Relaxed structures: I4/mmm TiAl3(001) on Cmce BaB2Se6(001)

6 cells of TiAl3(001) on 2 of BaB2Se6(001), with [100] along [010]; the film is strained by +0.9% and −1.4% in the plane and +0.2% along its normal. The learned potential PET-MAD placed the film on the substrate, for up to three pairs of terminations. DFT then relaxed up to 6 Å on each side of the interface, with the rest of the substrate held and the rest of the film rigid, and the same atoms of each slab alone.

The interface (54 Al, 16 B, 8 Ba, 48 Se and 18 Ti atoms), relaxed in r2SCAN+rVV10:
144
Lattice="-4.3375 6.3585 0 -9.3212 -6.3585 0 0 0 44.8" pbc="T T F"
Se -5.186 -2.417 6.734
Se -2.694 3.942 6.734
Se -8.896 -3.186 7.094
Se -9.944 0.757 7.1
Se -3.114 0.757 7.1
Se -6.405 3.172 7.094
B -5.754 -3.843 8.103
B -10.48 -2.409 8.101
B -3.65 -2.409 8.101
B -3.262 2.515 8.103
Ba -6.852 0.021 8.469
Ba -0.023 0.021 8.469
Se -7.522 -3.446 9.023
Se -10.211 -0.619 9.027
Se -3.382 -0.619 9.027
Se -5.031 2.913 9.023
Se -8.679 2.708 9.63
Se -1.85 2.708 9.63
Se -6.39 -0.644 11.861
Se -3.898 5.715 11.861
Se -8.173 -3.853 12.325
Se -9.581 -0.155 12.325
Se -2.752 -0.155 12.325
Se -5.681 2.506 12.325
B -8.262 -5.636 13.299
Ba -4.661 -3.179 13.299
B -7.888 -0.722 13.299
B -1.059 -0.723 13.299
B -5.77 0.723 13.299
Ba -2.169 3.179 13.299
Se -7.978 -2.506 14.273
Se -10.907 0.155 14.273
Se -4.077 0.155 14.273
Se -5.486 3.853 14.273
Se -7.269 0.644 14.738
Se -0.439 0.644 14.738
Se -5.1 -2.535 17.01
Se -2.608 3.823 17.01
Se -8.738 -3.025 17.474
Se -10.146 0.674 17.474
Se -3.317 0.673 17.474
Se -6.246 3.334 17.474
B -5.72 -3.902 18.448
B -10.431 -2.457 18.448
B -3.602 -2.457 18.448
Ba -6.829 0 18.448
Ba 0 0 18.448
B -3.228 2.457 18.448
Se -7.413 -3.334 19.423
Se -10.342 -0.673 19.423
Se -3.512 -0.673 19.423
Se -4.921 3.025 19.423
Se -8.559 2.535 19.887
Se -1.73 2.535 19.887
Se -7.328 -0.265 21.93
Se -1.503 -0.309 22.447
Ba -9.75 -2.273 22.647
Ba -6.718 2.747 22.744
Se -12.096 0.044 22.85
Se -3.54 2.353 22.793
Se -6.511 -3.403 22.9
B -3.307 0.475 22.898
B -6.378 -1.338 23.351
Se -4.337 -1.1 23.411
B -0.182 -0.004 23.945
B -7.351 -4.767 24.146
Se -9.337 -4.49 24.891
Se -7.412 -1.183 25.208
Se -4.406 4.869 25.46
Se -10.621 0.515 25.638
Se -7.875 2.746 25.702
Se -4.733 1.532 25.782
Ti -9.886 -4.021 27.449
Ti -6.845 -1.896 27.43
Ti -12.047 -0.892 27.364
Ti -5.88 3.385 27.355
Al -1.046 -0.298 27.506
Ti -3.656 0.226 27.51
Ti -8.936 1.291 27.451
Al -3.168 2.84 27.485
Al -7.267 -4.556 27.636
Al -6.305 0.716 27.625
Al -4.186 -2.376 27.675
Al -9.443 -1.416 27.651
Al -8.847 -5.603 29.598
Al -5.718 -3.46 29.642
Al -11.016 -2.42 29.648
Al -2.595 -1.343 29.62
Al -10.533 0.235 29.618
Al -2.139 1.316 29.624
Al -4.763 1.842 29.628
Al -7.414 2.362 29.622
Al -4.313 4.471 29.557
Al -8.375 -2.954 29.66
Al -5.256 -0.793 29.664
Al -7.895 -0.295 29.652
Ti -7.279 -4.529 31.737
Ti -4.167 -2.4 31.735
Ti -9.452 -1.343 31.748
Al -12.09 -0.819 31.738
Ti -1.06 -0.29 31.735
Ti -6.341 0.777 31.743
Ti -3.234 2.897 31.744
Al -5.867 3.426 31.737
Al -9.92 -3.997 31.776
Al -6.815 -1.874 31.775
Al -3.697 0.254 31.766
Al -8.979 1.306 31.758
Al -8.831 -5.585 33.871
Al -5.724 -3.465 33.871
Al -8.361 -2.936 33.883
Al -11 -2.406 33.871
Al -2.617 -1.346 33.871
Al -5.254 -0.816 33.883
Al -7.893 -0.286 33.871
Al -10.53 0.243 33.883
Al -2.147 1.303 33.883
Al -4.786 1.833 33.871
Al -7.423 2.363 33.883
Al -4.316 4.483 33.883
Al -7.278 -4.523 35.968
Ti -9.915 -3.994 36.026
Al -4.171 -2.404 35.968
Ti -6.807 -1.874 36.026
Al -9.447 -1.344 35.968
Ti -12.083 -0.815 36.026
Al -1.064 -0.284 35.968
Ti -3.7 0.245 36.026
Al -6.34 0.776 35.968
Ti -8.976 1.305 36.026
Al -3.233 2.895 35.968
Ti -5.869 3.424 36.026
Al -8.832 -5.58 38.072
Al -5.725 -3.461 38.072
Al -8.363 -2.933 38.07
Al -11.001 -2.401 38.072
Al -2.618 -1.341 38.072
Al -5.256 -0.813 38.07
Al -7.894 -0.282 38.072
Al -10.532 0.247 38.07
Al -2.149 1.306 38.07
Al -4.787 1.838 38.072
Al -7.425 2.366 38.07
Al -4.318 4.486 38.07

The strained slab of I4/mmm TiAl3(001) alone (54 Al and 18 Ti atoms), relaxed in r2SCAN+rVV10:
72
Lattice="-4.3375 6.3585 0 -9.3212 -6.3585 0 0 0 24" pbc="T T F"
Al -7.295 -4.495 6.649
Al -4.188 -2.376 6.649
Al -9.464 -1.316 6.649
Al -1.081 -0.256 6.649
Al -6.357 0.803 6.649
Al -3.25 2.923 6.649
Ti -9.933 -3.965 6.745
Ti -6.826 -1.846 6.745
Ti -12.102 -0.786 6.745
Ti -3.719 0.274 6.745
Ti -8.995 1.333 6.745
Ti -5.888 3.453 6.745
Al -8.849 -5.555 8.839
Al -5.742 -3.436 8.839
Al -8.38 -2.906 8.826
Al -11.017 -2.376 8.839
Al -2.635 -1.316 8.839
Al -5.272 -0.786 8.826
Al -7.91 -0.256 8.839
Al -10.548 0.273 8.826
Al -2.165 1.333 8.826
Al -4.803 1.863 8.839
Al -7.441 2.393 8.826
Al -4.334 4.513 8.826
Ti -7.295 -4.495 11.006
Al -9.933 -3.966 10.96
Ti -4.188 -2.376 11.006
Al -6.826 -1.846 10.96
Ti -9.464 -1.316 11.006
Al -12.102 -0.786 10.96
Ti -1.081 -0.256 11.006
Al -3.719 0.273 10.96
Ti -6.357 0.803 11.006
Al -8.995 1.333 10.96
Ti -3.25 2.923 11.006
Al -5.888 3.453 10.96
Al -8.849 -5.556 13.12
Al -5.742 -3.436 13.12
Al -8.379 -2.906 13.133
Al -11.018 -2.376 13.12
Al -2.635 -1.316 13.12
Al -5.272 -0.787 13.133
Al -7.91 -0.257 13.12
Al -10.548 0.273 13.133
Al -2.165 1.333 13.133
Al -4.803 1.863 13.12
Al -7.441 2.392 13.133
Al -4.333 4.512 13.133
Al -7.296 -4.494 15.217
Al -4.189 -2.374 15.217
Al -9.465 -1.314 15.217
Al -1.082 -0.255 15.217
Al -6.358 0.805 15.217
Al -3.251 2.925 15.217
Ti -9.932 -3.965 15.276
Ti -6.825 -1.845 15.276
Ti -12.101 -0.785 15.276
Ti -3.718 0.275 15.276
Ti -8.994 1.334 15.276
Ti -5.887 3.454 15.276
Al -8.85 -5.551 17.322
Al -5.743 -3.431 17.322
Al -8.381 -2.903 17.32
Al -11.019 -2.372 17.322
Al -2.636 -1.312 17.322
Al -5.274 -0.783 17.32
Al -7.912 -0.252 17.322
Al -10.55 0.276 17.32
Al -2.167 1.336 17.32
Al -4.805 1.867 17.322
Al -7.442 2.396 17.32
Al -4.335 4.515 17.32

The interface (54 Al, 16 B, 8 Ba, 48 Se and 18 Ti atoms), relaxed in r2SCAN+rVV10:
144
Lattice="-4.3375 6.3585 0 -9.3212 -6.3585 0 0 0 44.8" pbc="T T F"
Se -5.186 -2.417 6.841
Se -2.694 3.942 6.841
Se -8.896 -3.186 7.2
Se -9.944 0.757 7.206
Se -3.114 0.757 7.206
Se -6.405 3.172 7.2
B -5.754 -3.843 8.209
B -10.48 -2.409 8.208
B -3.65 -2.409 8.208
B -3.262 2.515 8.209
Ba -6.852 0.021 8.575
Ba -0.023 0.021 8.575
Se -7.522 -3.446 9.129
Se -10.211 -0.619 9.133
Se -3.382 -0.619 9.133
Se -5.031 2.913 9.129
Se -8.679 2.708 9.736
Se -1.85 2.708 9.736
Se -6.39 -0.644 11.967
Se -3.898 5.715 11.967
Se -8.173 -3.853 12.431
Se -9.581 -0.155 12.431
Se -2.752 -0.155 12.431
Se -5.681 2.506 12.431
B -8.262 -5.636 13.405
Ba -4.661 -3.179 13.405
B -7.888 -0.722 13.405
B -1.059 -0.723 13.405
B -5.77 0.723 13.405
Ba -2.169 3.179 13.405
Se -7.978 -2.506 14.38
Se -10.907 0.155 14.38
Se -4.077 0.155 14.38
Se -5.486 3.853 14.38
Se -7.269 0.644 14.844
Se -0.439 0.644 14.844
Se -5.1 -2.535 17.116
Se -2.608 3.823 17.116
Se -8.738 -3.025 17.581
Se -10.146 0.674 17.581
Se -3.317 0.673 17.581
Se -6.246 3.334 17.581
B -5.72 -3.902 18.555
B -10.431 -2.457 18.555
B -3.602 -2.457 18.555
Ba -6.829 0 18.555
Ba 0 0 18.555
B -3.228 2.457 18.555
Se -7.413 -3.334 19.529
Se -10.342 -0.673 19.529
Se -3.512 -0.673 19.529
Se -4.921 3.025 19.529
Se -8.559 2.535 19.993
Se -1.73 2.535 19.993
Se -6.312 -0.699 22.302
Se -3.895 5.609 22.304
Se -4.151 1.692 22.63
Se -6.909 4.469 22.629
Se -8.152 -3.795 22.773
Se -9.664 -0.167 22.774
B -8.829 -5.45 23.321
B -7.875 -0.141 23.319
Ba -5.082 -3.434 23.44
Ba -11.119 -2.893 23.44
B -5.261 0.484 23.631
B -5.381 5.062 23.632
Se -1 0.559 24.676
Se -7.005 1.119 24.675
Se -4.139 -0.493 25.184
Se -4.884 3.658 25.184
Se -8.656 -2.289 25.767
Se -10.887 0.848 25.766
Al -4.493 -1.844 27.292
Al -1.355 0.43 27.272
Al -4.018 0.864 27.287
Al -6.761 1.4 27.272
Al -3.5 3.492 27.293
Al -6.195 4.038 27.286
Al -7.626 -3.909 27.495
Al -10.28 -3.362 27.466
Al -7.131 -1.251 27.509
Al -9.755 -0.703 27.495
Al -12.41 -0.193 27.509
Al -9.296 1.968 27.466
Ti -2.923 -0.72 29.278
Ti -5.12 2.441 29.278
Ti -9.177 -4.971 29.378
Ti -6.052 -2.822 29.38
Ti -11.343 -1.772 29.38
Al -5.539 -0.185 29.425
Ti -8.201 0.354 29.378
Al -4.663 5.071 29.425
Al -8.703 -2.309 29.538
Al -10.852 0.884 29.537
Al -2.496 1.919 29.469
Al -7.733 3.006 29.469
Al -7.609 -3.896 31.539
Al -10.256 -3.372 31.544
Al -4.494 -1.765 31.512
Al -7.127 -1.241 31.542
Al -9.775 -0.714 31.539
Al -12.422 -0.194 31.542
Al -1.398 0.33 31.511
Al -4.03 0.873 31.516
Al -6.654 1.403 31.511
Al -9.297 1.942 31.544
Al -3.574 3.521 31.512
Al -6.199 4.052 31.516
Ti -8.691 -2.306 33.642
Ti -5.583 -0.186 33.642
Ti -10.859 0.873 33.642
Ti -2.476 1.933 33.642
Ti -7.752 2.993 33.642
Ti -4.645 5.112 33.642
Al -9.162 -4.955 33.704
Al -6.055 -2.836 33.704
Al -11.331 -1.776 33.704
Al -2.948 -0.716 33.704
Al -8.223 0.344 33.704
Al -5.116 2.463 33.704
Al -7.608 -3.894 35.848
Al -10.246 -3.364 35.84
Al -4.501 -1.775 35.848
Al -7.139 -1.244 35.84
Al -9.777 -0.715 35.848
Al -12.415 -0.184 35.84
Al -1.394 0.345 35.848
Al -4.032 0.875 35.84
Al -6.67 1.405 35.848
Al -9.308 1.935 35.84
Al -3.562 3.524 35.848
Al -6.201 4.054 35.84
Ti -9.162 -4.956 37.896
Ti -6.055 -2.836 37.896
Ti -11.331 -1.777 37.896
Ti -2.948 -0.717 37.896
Ti -8.224 0.343 37.896
Ti -5.117 2.462 37.896
Al -8.694 -2.306 37.998
Al -5.587 -0.186 37.998
Al -10.863 0.874 37.998
Al -2.48 1.933 37.998
Al -7.755 2.993 37.998
Al -4.649 5.113 37.998

The strained slab of I4/mmm TiAl3(001) alone (54 Al and 18 Ti atoms), relaxed in r2SCAN+rVV10:
72
Lattice="-4.3375 6.3585 0 -9.3212 -6.3585 0 0 0 24" pbc="T T F"
Al -7.604 -3.899 6.691
Al -10.242 -3.37 6.691
Al -4.496 -1.78 6.691
Al -7.134 -1.25 6.69
Al -9.772 -0.721 6.691
Al -12.409 -0.19 6.691
Al -1.389 0.339 6.691
Al -4.027 0.869 6.691
Al -6.665 1.399 6.691
Al -9.304 1.928 6.691
Al -3.558 3.519 6.691
Al -6.196 4.049 6.691
Ti -9.157 -4.96 8.695
Ti -6.05 -2.84 8.695
Ti -11.326 -1.78 8.695
Ti -2.943 -0.721 8.695
Ti -8.219 0.339 8.695
Ti -5.112 2.459 8.695
Al -8.688 -2.31 8.791
Al -5.581 -0.191 8.791
Al -10.857 0.869 8.791
Al -2.474 1.929 8.791
Al -7.75 2.989 8.791
Al -4.643 5.108 8.791
Al -4.497 -1.781 10.85
Al -6.666 1.398 10.85
Al -7.604 -3.9 10.85
Al -10.242 -3.371 10.86
Al -7.135 -1.251 10.859
Al -9.773 -0.721 10.85
Al -12.411 -0.191 10.86
Al -1.39 0.339 10.85
Al -4.028 0.868 10.86
Al -9.304 1.928 10.86
Al -3.559 3.518 10.85
Al -6.197 4.048 10.86
Al -9.159 -4.96 13.03
Al -6.052 -2.841 13.03
Ti -8.688 -2.311 12.969
Al -11.328 -1.781 13.03
Al -2.945 -0.722 13.03
Ti -5.581 -0.192 12.969
Al -8.221 0.338 13.03
Ti -10.857 0.868 12.969
Ti -2.474 1.927 12.969
Al -5.114 2.458 13.03
Ti -7.75 2.987 12.969
Ti -4.643 5.107 12.969
Al -7.606 -3.9 15.175
Al -10.244 -3.369 15.167
Al -4.498 -1.78 15.175
Al -7.137 -1.25 15.167
Al -9.774 -0.72 15.175
Al -12.413 -0.19 15.167
Al -1.391 0.339 15.175
Al -4.03 0.87 15.167
Al -6.667 1.399 15.175
Al -9.306 1.929 15.167
Al -3.56 3.519 15.175
Al -6.199 4.049 15.167
Ti -9.16 -4.962 17.222
Ti -6.053 -2.842 17.222
Ti -11.329 -1.782 17.222
Ti -2.946 -0.722 17.222
Ti -8.222 0.337 17.222
Ti -5.115 2.457 17.222
Al -8.691 -2.311 17.325
Al -5.585 -0.192 17.325
Al -10.86 0.868 17.325
Al -2.477 1.928 17.325
Al -7.753 2.988 17.325
Al -4.646 5.107 17.325
